Relaxed structures: I4/mcm Ta5Si3(110) on Cmc21 Cs2S3(110)

3 cells of Ta5Si3(110) on 2 of Cs2S3(110), with [1-1-3] along [1-1-2]; the film is strained by +4.8% and −4.8% in the plane and +0.5% along its normal. The learned potential PET-MAD placed the film on the substrate, for up to three pairs of terminations. DFT then relaxed up to 6 Å on each side of the interface, with the rest of the substrate held and the rest of the film rigid, and the same atoms of each slab alone.

The interface (24 Cs, 36 S, 36 Si and 60 Ta atoms), relaxed in r2SCAN+rVV10:
156
Lattice="6.6857 7.9851 0 -6.6857 7.9851 0 0 0 46.08" pbc="T T F"
S -3.032 6.792 6.72
S 3.654 6.792 6.72
Cs -6.359 7.778 6.677
Cs 0.327 7.778 6.677
S -4.185 5.604 7.967
S 2.501 5.604 7.967
Cs -3.222 9.877 8.532
Cs 3.464 9.877 8.532
S 0.123 2.611 8.924
S 0.123 10.597 8.924
S -4.72 6.726 9.641
S 1.966 6.726 9.641
Cs -1.366 5.738 9.798
Cs -1.366 13.723 9.798
S -0.494 1.475 10.56
S -0.494 9.46 10.56
S -1.835 2.646 11.655
S -1.835 10.631 11.655
Cs 1.508 3.948 11.953
Cs 1.508 11.933 11.953
Cs -3.966 7.94 12.801
Cs 2.72 7.94 12.801
S -0.622 6.638 13.099
S -0.622 14.623 13.099
S -1.951 5.485 14.212
S -1.951 13.47 14.212
Cs -0.997 1.725 14.881
Cs -0.997 9.71 14.881
S -4.315 10.631 15.195
S 2.371 10.631 15.195
S -2.543 6.638 15.842
S 4.143 6.638 15.842
Cs 0.825 5.717 16.156
Cs 0.825 13.702 16.156
S -4.906 9.478 16.825
S 1.78 9.478 16.825
S 0.45 2.646 17.938
S 0.45 10.631 17.938
Cs -2.892 3.948 18.236
Cs -2.892 11.933 18.236
Cs -1.68 7.94 19.084
Cs 5.006 7.94 19.084
S -4.943 6.625 19.435
S 1.782 6.687 19.404
S 0.465 5.371 20.332
S 0.307 13.423 20.385
S -2.456 10.671 21.177
Cs 0.837 9.674 21.309
Cs 1.013 1.769 21.488
S -0.471 6.47 21.833
S -0.454 14.596 21.93
S -2.459 9.156 22.585
Cs -3.872 5.949 22.678
Cs 2.913 6.369 22.723
S 3.914 9.934 22.742
Cs -0.965 11.883 23.869
Cs -0.723 4.154 24.257
S 4.598 9.043 24.517
S 2.464 3.04 24.897
S 1.499 10.303 25.421
Ta 3.513 9.576 26.68
Ta 3.355 4.294 26.782
Ta -4.777 9.607 26.756
Ta 1.918 12.307 26.825
Ta -3.295 6.922 26.87
Ta 1.926 6.86 26.853
Si -0.686 7.001 27.392
Si -0.641 1.642 27.451
Si -0.732 12.369 27.46
Ta 0.698 9.63 27.712
Ta -2.115 4.3 27.808
Ta 4.58 6.957 27.768
Ta 0.733 14.926 27.773
Ta 0.701 4.339 27.856
Ta -2.08 9.634 27.857
Si 2.645 8.307 28.817
Si -4.041 10.948 28.839
Si 2.66 10.909 28.821
Si -4.053 5.614 28.907
Si 2.667 5.629 28.916
Si -4.037 8.283 28.87
Ta 0.681 1.627 29.815
Ta -2.049 6.94 29.804
Ta 0.67 6.955 29.808
Ta 4.637 9.609 29.797
Ta 0.667 12.234 29.794
Ta -2.063 12.275 29.826
Si -0.699 4.304 30.012
Si -0.677 9.597 29.99
Si -0.698 14.948 29.99
Ta -3.078 4.254 30.883
Ta 1.683 4.263 30.888
Ta -5.007 6.949 30.898
Ta 3.61 7.002 30.888
Ta -3.067 9.614 30.871
Ta 1.697 9.628 30.854
Ta -0.698 2.978 32.322
Ta -0.689 5.607 32.321
Si -2.898 6.935 32.321
Si 1.51 6.973 32.322
Ta -0.698 8.302 32.322
Ta 5.997 8.269 32.321
Si -5.175 9.634 32.322
Si 3.787 9.597 32.321
Ta -0.689 10.931 32.321
Si -2.898 12.258 32.321
Si 1.51 12.296 32.322
Ta -0.698 13.625 32.322
Ta -3.093 4.292 33.784
Ta 1.703 4.283 33.787
Ta -4.983 6.945 33.787
Ta 3.593 6.954 33.784
Ta -3.093 9.616 33.784
Ta 1.703 9.606 33.787
Si -0.695 4.292 34.657
Si -0.695 9.616 34.657
Si -0.695 14.939 34.657
Ta 0.689 1.623 34.784
Ta 0.689 6.946 34.784
Ta -2.077 6.952 34.782
Ta 4.608 9.614 34.782
Ta -2.077 12.275 34.782
Ta 0.689 12.27 34.784
Si -4.036 5.618 35.879
Si 2.649 5.619 35.876
Si -4.037 8.28 35.876
Si 2.65 8.279 35.879
Si -4.036 10.941 35.879
Si 2.649 10.942 35.876
Ta 0.663 4.284 36.85
Ta 0.663 9.607 36.85
Ta 0.663 14.93 36.85
Ta -2.051 4.286 36.851
Ta 4.635 6.948 36.851
Ta -2.051 9.609 36.851
Si -0.695 1.628 36.973
Si -0.695 6.951 36.973
Si -0.695 12.275 36.973
Ta -3.064 6.948 37.99
Ta 1.674 6.946 37.986
Ta -5.012 9.607 37.986
Ta 3.622 9.61 37.99
Ta -3.064 12.272 37.99
Ta 1.674 12.269 37.986
Ta -0.694 2.95 39.188
Ta -0.696 5.641 39.196
Ta -0.694 8.273 39.188
Ta 5.989 8.303 39.196
Ta -0.696 10.964 39.196
Ta -0.694 13.597 39.188
Si -2.899 4.298 39.408
Si 1.51 4.306 39.409
Si -5.176 6.968 39.409
Si 3.787 6.96 39.408
Si -2.899 9.621 39.408
Si 1.51 9.629 39.409

The strained slab of I4/mcm Ta5Si3(110) alone (36 Si and 60 Ta atoms), relaxed in r2SCAN+rVV10:
96
Lattice="6.6857 7.9851 0 -6.6857 7.9851 0 0 0 25.6" pbc="T T F"
Ta 3.363 4.318 6.532
Ta -3.321 6.98 6.532
Ta 1.903 6.981 6.531
Ta -4.783 9.643 6.532
Ta 3.364 9.641 6.532
Ta 1.903 12.306 6.532
Si -0.71 1.655 7.087
Si -0.709 6.979 7.087
Si -0.71 12.302 7.087
Ta -2.131 4.317 7.447
Ta 0.711 4.318 7.445
Ta 4.555 6.978 7.447
Ta -2.131 9.64 7.447
Ta 0.711 9.642 7.446
Ta 0.711 14.966 7.445
Si -4.053 5.649 8.561
Si 2.633 5.648 8.561
Si -4.053 8.31 8.561
Si 2.632 8.31 8.561
Si -4.053 10.972 8.561
Si 2.633 10.971 8.561
Ta 0.649 1.655 9.476
Ta -2.069 6.981 9.476
Ta 0.65 6.978 9.476
Ta 4.616 9.642 9.476
Ta -2.069 12.304 9.476
Ta 0.65 12.302 9.476
Si -0.71 4.316 9.657
Si -0.71 9.64 9.657
Si -0.71 14.964 9.656
Ta -3.084 4.318 10.56
Ta 1.664 4.319 10.56
Ta -5.021 6.98 10.56
Ta 3.602 6.98 10.56
Ta -3.084 9.642 10.56
Ta 1.664 9.642 10.56
Ta -0.714 3.006 11.993
Ta -0.705 5.635 11.993
Si -2.914 6.962 11.992
Si 1.495 7 11.993
Ta -0.714 8.329 11.993
Ta 5.981 8.296 11.993
Si 3.772 9.624 11.992
Si -5.191 9.662 11.993
Ta -0.705 10.958 11.993
Si -2.914 12.286 11.992
Si 1.495 12.323 11.993
Ta -0.714 13.652 11.993
Ta -3.108 4.32 13.456
Ta 1.687 4.31 13.458
Ta -4.998 6.972 13.458
Ta 3.577 6.981 13.456
Ta -3.108 9.643 13.456
Ta 1.687 9.634 13.458
Si -0.71 4.32 14.329
Si -0.71 9.643 14.329
Si -0.71 14.966 14.329
Ta 0.673 1.65 14.456
Ta -2.093 6.979 14.454
Ta 0.673 6.974 14.456
Ta 4.593 9.641 14.454
Ta -2.093 12.303 14.454
Ta 0.673 12.297 14.456
Si 2.633 5.646 15.548
Si -4.052 8.308 15.548
Si 2.633 10.969 15.548
Si -4.052 5.645 15.551
Si 2.634 8.307 15.551
Si -4.052 10.968 15.551
Ta -2.067 4.313 16.522
Ta 0.647 4.311 16.521
Ta 4.619 6.975 16.522
Ta -2.067 9.637 16.522
Ta 0.647 9.634 16.521
Ta 0.647 14.958 16.521
Si -0.711 1.655 16.645
Si -0.711 6.978 16.645
Si -0.711 12.302 16.645
Ta 3.606 4.314 17.662
Ta -3.08 6.976 17.662
Ta 1.658 6.973 17.658
Ta -5.028 9.635 17.658
Ta 3.606 9.637 17.662
Ta 1.658 12.296 17.658
Ta -0.709 2.977 18.86
Ta -0.712 5.668 18.868
Ta -0.709 8.301 18.86
Ta 5.974 8.33 18.868
Ta -0.712 10.992 18.868
Ta -0.709 13.624 18.86
Si -2.915 4.325 19.079
Si 1.494 4.333 19.081
Si -5.192 6.995 19.081
Si 3.771 6.987 19.079
Si -2.915 9.649 19.079
Si 1.494 9.656 19.081

The interface (24 Cs, 36 S, 36 Si and 60 Ta atoms), relaxed in r2SCAN+rVV10:
156
Lattice="6.6857 7.9851 0 -6.6857 7.9851 0 0 0 48" pbc="T T F"
Cs -6.359 7.778 7.143
Cs 0.327 7.778 7.143
S -3.032 6.792 7.185
S 3.654 6.792 7.185
S -4.185 5.604 8.432
S 2.501 5.604 8.432
Cs -3.222 9.877 8.997
Cs 3.464 9.877 8.997
S 0.123 2.611 9.389
S 0.123 10.597 9.389
S -4.72 6.726 10.106
S 1.966 6.726 10.106
Cs -1.366 5.738 10.263
Cs -1.366 13.723 10.263
S -0.494 1.475 11.025
S -0.494 9.46 11.025
S -1.835 2.646 12.12
S -1.835 10.631 12.12
Cs 1.508 3.948 12.418
Cs 1.508 11.933 12.418
Cs -3.966 7.94 13.266
Cs 2.72 7.94 13.266
S -0.622 6.638 13.564
S -0.622 14.623 13.564
S -1.951 5.485 14.677
S -1.951 13.47 14.677
Cs -0.997 1.725 15.346
Cs -0.997 9.71 15.346
S -4.315 10.631 15.66
S 2.371 10.631 15.66
S -2.543 6.638 16.307
S 4.143 6.638 16.307
Cs 0.825 5.717 16.621
Cs 0.825 13.702 16.621
S -4.906 9.478 17.29
S 1.78 9.478 17.29
S 0.45 2.646 18.403
S 0.45 10.631 18.403
Cs -2.892 3.948 18.701
Cs -2.892 11.933 18.701
Cs -1.68 7.94 19.549
Cs 5.006 7.94 19.549
S -5.034 6.746 19.722
S 1.752 6.594 19.876
S 0.381 13.38 20.679
S 0.41 5.365 20.858
Cs 1.1 9.609 21.676
S 4.354 10.678 21.804
S -2.262 10.767 21.789
Cs 1.067 1.706 21.975
S -0.325 14.357 22.36
S -0.238 6.413 22.51
Cs -3.622 5.943 22.639
S -2.261 9.121 23.023
S 4.146 9.171 23.223
Cs 3.038 5.914 23.281
Cs -0.54 11.61 24.637
Cs -1.246 3.834 24.769
S 2.266 3.44 25.813
S -4.426 5.835 25.865
Ta 0.914 3.32 27.838
Ta -3.038 6.127 27.835
Ta -3.051 11.294 27.825
Ta 0.871 14.112 27.83
Si 2.263 6.33 27.86
Ta 0.917 8.704 27.927
Ta 3.621 8.708 27.909
Si 2.269 11.06 27.869
Si -4.419 8.711 27.975
Ta 4.706 5.963 28.744
Ta -0.171 0.716 28.779
Ta -1.99 3.461 28.779
Ta -0.177 5.986 28.751
Ta -1.98 8.714 28.778
Ta -0.166 11.447 28.764
Si 0.055 3.366 30.249
Ta 2.265 4.747 30.169
Si -2.209 6.061 30.246
Si -2.209 11.363 30.242
Ta 2.26 12.682 30.169
Si 0.049 14.074 30.243
Ta -4.419 7.391 30.277
Ta 2.269 7.38 30.298
Si 0.047 8.71 30.285
Si 4.481 8.734 30.277
Ta -4.417 10.036 30.273
Ta 2.262 10.047 30.312
Ta -0.112 0.723 31.715
Ta -2.04 3.386 31.689
Ta -0.119 6.052 31.688
Ta 4.646 6.051 31.686
Ta -2.046 8.716 31.717
Ta -0.12 11.37 31.69
Si 2.264 5.98 32.566
Si -4.421 8.718 32.594
Si 2.263 11.463 32.569
Ta 0.88 3.396 32.72
Ta -3.039 6.047 32.719
Ta 0.879 8.713 32.733
Ta 3.649 8.706 32.731
Ta -3.038 11.379 32.718
Ta 0.88 14.03 32.718
Si -1.081 2.059 33.773
Si -1.08 4.718 33.779
Si -1.081 7.383 33.773
Si 5.606 7.38 33.779
Si -1.08 10.042 33.779
Si -1.08 12.706 33.773
Ta 3.637 6.049 34.831
Ta 0.891 6.05 34.83
Ta -5.795 8.712 34.83
Ta -3.049 8.711 34.831
Ta 0.891 11.374 34.83
Ta 3.637 11.372 34.831
Si 2.264 3.389 34.971
Si -4.422 6.05 34.971
Si 2.264 8.712 34.971
Ta -0.136 3.387 35.836
Ta -2.021 6.052 35.837
Ta -0.136 8.71 35.836
Ta 4.664 8.714 35.837
Ta -2.022 11.376 35.837
Ta -0.136 14.034 35.836
Si 0.058 0.735 37.297
Si -2.215 3.378 37.298
Ta 2.261 4.7 37.298
Si 4.47 6.04 37.298
Si 0.058 6.058 37.297
Ta -4.425 7.362 37.298
Ta 2.267 7.4 37.297
Si -2.215 8.701 37.298
Ta 2.261 10.023 37.298
Ta -4.419 10.062 37.297
Si 0.058 11.382 37.297
Ta 2.267 12.723 37.297
Ta -0.128 3.385 38.748
Ta -2.028 6.046 38.747
Ta -0.128 8.708 38.748
Ta 4.658 8.708 38.747
Ta -2.028 11.37 38.747
Ta -0.128 14.031 38.748
Si 2.262 3.387 39.73
Si -4.423 6.048 39.73
Ta 0.848 6.045 39.738
Ta 3.681 6.046 39.743
Ta -5.838 8.707 39.738
Ta -3.005 8.708 39.743
Si 2.262 8.71 39.73
Ta 0.848 11.368 39.738
Ta 3.681 11.37 39.743
Si -1.08 2.054 40.849
Si -1.08 7.377 40.849
Si -1.08 12.701 40.849
Si -1.078 4.716 40.854
Si 5.608 7.378 40.854
Si -1.078 10.039 40.854

The strained slab of I4/mcm Ta5Si3(110) alone (36 Si and 60 Ta atoms), relaxed in r2SCAN+rVV10:
96
Lattice="6.6857 7.9851 0 -6.6857 7.9851 0 0 0 26.88" pbc="T T F"
Si 2.256 6.106 6.95
Si -4.433 8.683 6.947
Si 2.254 11.382 6.944
Ta 0.873 3.358 7.014
Ta -3.066 6.035 7.013
Ta 0.893 8.715 7.02
Ta 3.612 8.708 7.016
Ta -3.054 11.358 7.012
Ta 0.893 14.021 7.007
Ta -0.199 0.69 7.867
Ta -1.979 3.36 7.864
Ta -0.191 6.004 7.869
Ta 4.709 6.019 7.855
Ta -1.987 8.7 7.876
Ta -0.201 11.363 7.859
Ta 2.26 4.738 9.335
Ta -4.438 10.032 9.342
Ta 2.247 10.061 9.348
Si 0.042 3.415 9.382
Si -2.218 6.073 9.378
Ta -4.435 7.397 9.356
Ta 2.261 7.373 9.36
Si 0.042 8.704 9.382
Si 4.465 8.75 9.381
Si -2.22 11.355 9.38
Ta 2.258 12.695 9.351
Si 0.043 14.035 9.376
Ta -0.126 0.722 10.805
Ta -2.054 3.39 10.801
Ta -0.123 6.05 10.802
Ta 4.635 6.058 10.802
Ta -2.054 8.714 10.803
Ta -0.126 11.378 10.802
Si 2.256 6.041 11.681
Si -4.432 8.723 11.681
Si 2.253 11.376 11.681
Ta 0.871 3.385 11.832
Ta -3.046 6.047 11.832
Ta 0.869 8.714 11.833
Ta 3.638 8.709 11.833
Ta -3.048 11.376 11.831
Ta 0.87 14.034 11.832
Si -1.09 2.062 12.876
Si -1.089 4.721 12.883
Si -1.09 7.385 12.876
Si 5.596 7.383 12.883
Si -1.089 10.044 12.883
Si -1.09 12.709 12.876
Ta 0.882 6.053 13.933
Ta 3.627 6.052 13.934
Ta -5.804 8.714 13.933
Ta -3.058 8.713 13.934
Ta 0.882 11.376 13.933
Ta 3.627 11.375 13.934
Si 2.255 3.391 14.074
Si -4.431 6.053 14.074
Si 2.255 8.715 14.074
Ta -0.145 3.39 14.939
Ta -2.031 6.055 14.94
Ta -0.145 8.713 14.939
Ta 4.655 8.717 14.94
Ta -2.031 11.379 14.94
Ta -0.145 14.036 14.939
Si 0.049 0.738 16.4
Si -2.225 3.381 16.401
Ta 2.252 4.703 16.401
Si 4.461 6.042 16.401
Si 0.049 6.061 16.4
Ta -4.434 7.364 16.401
Ta 2.257 7.403 16.401
Si -2.225 8.704 16.401
Ta 2.252 10.026 16.401
Ta -4.428 10.064 16.401
Si 0.048 11.384 16.4
Ta 2.258 12.726 16.401
Ta -0.138 3.387 17.851
Ta -2.037 6.049 17.851
Ta -0.138 8.71 17.851
Ta 4.648 8.711 17.851
Ta -2.037 11.373 17.851
Ta -0.138 14.034 17.851
Si 2.253 3.389 18.834
Ta 0.839 6.048 18.842
Ta 3.671 6.049 18.846
Si -4.433 6.051 18.834
Ta -5.847 8.709 18.842
Ta -3.014 8.71 18.846
Si 2.253 8.713 18.834
Ta 0.839 11.371 18.842
Ta 3.671 11.372 18.846
Si -1.089 2.056 19.953
Si -1.087 4.718 19.958
Si -1.089 7.38 19.953
Si 5.599 7.38 19.958
Si -1.087 10.042 19.958
Si -1.089 12.703 19.953

The interface (24 Cs, 36 S, 36 Si and 60 Ta atoms), relaxed in r2SCAN+rVV10:
156
Lattice="6.6857 7.9851 0 -6.6857 7.9851 0 0 0 46.08" pbc="T T F"
S -3.032 6.792 6.693
S 3.654 6.792 6.693
Cs -6.359 7.778 6.65
Cs 0.327 7.778 6.65
S -4.185 5.604 7.94
S 2.501 5.604 7.94
Cs -3.222 9.877 8.505
Cs 3.464 9.877 8.505
S 0.123 2.611 8.896
S 0.123 10.597 8.896
S -4.72 6.726 9.614
S 1.966 6.726 9.614
Cs -1.366 5.738 9.771
Cs -1.366 13.723 9.771
S -0.494 1.475 10.533
S -0.494 9.46 10.533
S -1.835 2.646 11.628
S -1.835 10.631 11.628
Cs 1.508 3.948 11.926
Cs 1.508 11.933 11.926
Cs -3.966 7.94 12.774
Cs 2.72 7.94 12.774
S -0.622 6.638 13.072
S -0.622 14.623 13.072
S -1.951 5.485 14.185
S -1.951 13.47 14.185
Cs -0.997 1.725 14.853
Cs -0.997 9.71 14.853
S -4.315 10.631 15.168
S 2.371 10.631 15.168
S -2.543 6.638 15.814
S 4.143 6.638 15.814
Cs 0.825 5.717 16.129
Cs 0.825 13.702 16.129
S -4.906 9.478 16.798
S 1.78 9.478 16.798
S 0.45 2.646 17.91
S 0.45 10.631 17.91
Cs -2.892 3.948 18.208
Cs -2.892 11.933 18.208
Cs -1.68 7.94 19.057
Cs 5.006 7.94 19.057
S -4.948 6.611 19.351
S 1.739 6.656 19.452
S 0.388 13.312 20.288
S 0.308 5.591 20.538
Cs 1.002 1.587 21.227
S -2.215 2.858 21.244
Cs 1.289 9.753 21.169
S -2.311 10.522 21.478
S -0.394 14.377 21.887
S -0.414 6.869 22.026
Cs -3.739 5.937 22.551
Cs 2.975 6.143 22.741
S 4.402 9.368 22.696
S -2.679 9.292 23.081
Cs -0.396 4.043 23.822
Cs -0.517 11.697 24.122
S -4.003 10.623 24.252
S 3.269 11.399 25.019
Si -4.296 7.382 26.347
Si 2.361 4.77 26.438
Si 2.353 7.514 26.381
Si -4.289 10.175 26.386
Si 2.286 10.027 26.478
Si 2.289 12.842 26.477
Ta -2.395 3.465 27.509
Ta 0.404 3.462 27.537
Ta 4.262 6.15 27.513
Ta -2.403 8.732 27.527
Ta 0.353 8.752 27.516
Si 5.683 8.818 27.545
Ta 0.362 14.133 27.529
Si -0.993 6.074 27.553
Si -1.01 11.373 27.614
Ta -5.282 8.766 28.392
Ta -3.378 6.107 28.493
Ta 1.398 6.154 28.475
Ta 3.314 8.8 28.494
Ta -3.383 11.443 28.495
Ta 1.383 11.442 28.465
Si 3.467 6.123 29.948
Ta -1.008 7.433 29.943
Ta 5.686 7.461 29.938
Si -3.236 8.757 29.943
Si 1.213 8.776 29.938
Si 3.464 11.441 29.944
Si 1.217 14.099 29.945
Ta -0.994 2.116 29.953
Si 1.225 3.46 29.951
Ta -0.999 4.79 29.961
Ta -1.012 10.106 29.975
Ta -1.007 12.762 29.954
Ta -3.387 6.108 31.412
Ta 1.388 6.121 31.399
Ta -5.303 8.777 31.396
Ta 3.3 8.778 31.41
Ta -3.387 11.438 31.414
Ta 1.385 11.433 31.406
Si -1.001 6.118 32.277
Si 5.685 8.78 32.277
Si -1.001 11.441 32.277
Ta -2.375 3.453 32.419
Ta 0.373 3.45 32.418
Ta 4.311 6.115 32.419
Ta -2.375 8.777 32.419
Ta 0.373 8.774 32.418
Ta 0.373 14.097 32.418
Si 2.339 4.786 33.471
Si -4.346 7.448 33.471
Si 2.34 7.445 33.477
Si -4.346 10.107 33.477
Si 2.339 10.11 33.471
Si 2.34 12.768 33.477
Ta 0.371 0.791 34.529
Ta -2.375 6.115 34.528
Ta 0.371 6.114 34.529
Ta 4.311 8.777 34.528
Ta -2.375 11.439 34.528
Ta 0.371 11.437 34.529
Si -1.001 3.456 34.671
Si -1.001 8.78 34.671
Si -1.001 14.103 34.671
Ta 1.392 3.455 35.547
Ta 3.291 6.113 35.544
Ta -3.394 8.774 35.544
Ta 1.392 8.779 35.547
Ta 3.291 11.436 35.544
Ta 1.392 14.102 35.547
Ta -0.999 2.144 37.016
Ta -1.004 4.765 37.013
Si -3.211 6.129 36.979
Si 1.211 6.114 36.98
Ta 5.682 7.426 37.013
Ta -0.999 7.467 37.016
Si -5.475 8.776 36.98
Si 3.474 8.791 36.979
Ta -1.004 10.088 37.013
Si 1.211 11.438 36.98
Si -3.211 11.453 36.979
Ta -0.999 12.79 37.016
Ta 1.42 3.441 38.46
Ta 3.264 6.104 38.461
Ta -3.422 8.765 38.461
Ta 1.42 8.765 38.46
Ta 3.264 11.427 38.461
Ta 1.42 14.088 38.46
Ta 0.371 0.773 39.341
Ta -2.376 6.103 39.339
Ta 0.371 6.097 39.341
Ta 4.31 8.765 39.339
Ta -2.376 11.426 39.339
Ta 0.371 11.42 39.341
Si -1.002 3.458 39.44
Si -1.002 8.781 39.44
Si -1.002 14.105 39.44

The strained slab of I4/mcm Ta5Si3(110) alone (36 Si and 60 Ta atoms), relaxed in r2SCAN+rVV10:
96
Lattice="6.6857 7.9851 0 -6.6857 7.9851 0 0 0 26.88" pbc="T T F"
Si 2.332 4.794 6.928
Si 2.331 7.446 6.922
Si -4.352 7.451 6.924
Si -4.353 10.112 6.924
Si 2.334 10.12 6.923
Si 2.331 12.772 6.927
Ta -2.415 3.463 8.039
Ta 0.4 3.458 8.039
Ta 4.267 6.122 8.042
Ta -2.416 8.782 8.036
Ta 0.401 8.786 8.037
Ta 0.395 14.107 8.035
Si -1.01 6.114 8.092
Si 5.677 8.779 8.093
Si -1.009 11.449 8.092
Ta -3.4 6.122 9.004
Ta 1.378 6.123 9.012
Ta -5.304 8.778 9.006
Ta 3.287 8.787 9.007
Ta -3.399 11.441 9.008
Ta 1.38 11.448 9.008
Ta -0.998 2.121 10.474
Si 1.209 3.502 10.466
Ta -1.021 4.8 10.479
Si 3.457 6.13 10.468
Ta -1.018 7.445 10.473
Ta 5.678 7.463 10.478
Si -3.227 8.819 10.465
Si 1.209 8.756 10.465
Ta -1.001 10.125 10.477
Si 3.458 11.405 10.466
Ta -1.011 12.769 10.476
Si 1.208 14.104 10.465
Ta -3.398 6.121 11.93
Ta 1.375 6.122 11.925
Ta -5.308 8.78 11.926
Ta 3.289 8.786 11.925
Ta -3.396 11.44 11.927
Ta 1.377 11.453 11.927
Si -1.009 6.126 12.801
Si 5.676 8.788 12.801
Si -1.009 11.45 12.801
Ta -2.383 3.462 12.943
Ta 0.364 3.459 12.941
Ta 4.302 6.123 12.943
Ta -2.383 8.785 12.943
Ta 0.364 8.782 12.941
Ta 0.364 14.105 12.941
Si 2.33 4.794 13.994
Si -4.355 7.456 13.994
Si 2.331 7.453 14.001
Si -4.355 10.115 14.001
Si 2.331 10.118 13.994
Si 2.331 12.777 14.001
Ta 0.362 0.799 15.052
Ta -2.383 6.123 15.051
Ta 0.362 6.122 15.052
Ta 4.302 8.785 15.051
Ta -2.383 11.447 15.051
Ta 0.362 11.446 15.052
Si -1.01 3.464 15.195
Si -1.01 8.788 15.195
Si -1.01 14.111 15.195
Ta 1.383 3.463 16.07
Ta 3.283 6.121 16.067
Ta -3.403 8.783 16.067
Ta 1.383 8.787 16.07
Ta 3.283 11.444 16.067
Ta 1.383 14.11 16.07
Ta -1.008 2.152 17.54
Ta -1.013 4.773 17.537
Si -3.22 6.137 17.503
Si 1.202 6.123 17.503
Ta 5.673 7.435 17.537
Ta -1.008 7.475 17.54
Si -5.484 8.784 17.503
Si 3.466 8.799 17.503
Ta -1.013 10.096 17.537
Si 1.202 11.446 17.503
Si -3.22 11.461 17.503
Ta -1.008 12.799 17.54
Ta 1.411 3.45 18.983
Ta 3.255 6.112 18.984
Ta -3.431 8.774 18.984
Ta 1.411 8.773 18.983
Ta 3.255 11.435 18.984
Ta 1.411 14.096 18.983
Ta 0.362 0.781 19.864
Ta -2.385 6.111 19.862
Ta 0.362 6.105 19.864
Ta 4.301 8.773 19.862
Ta -2.385 11.434 19.862
Ta 0.362 11.428 19.864
Si -1.011 3.466 19.963
Si -1.011 8.79 19.963
Si -1.011 14.113 19.963
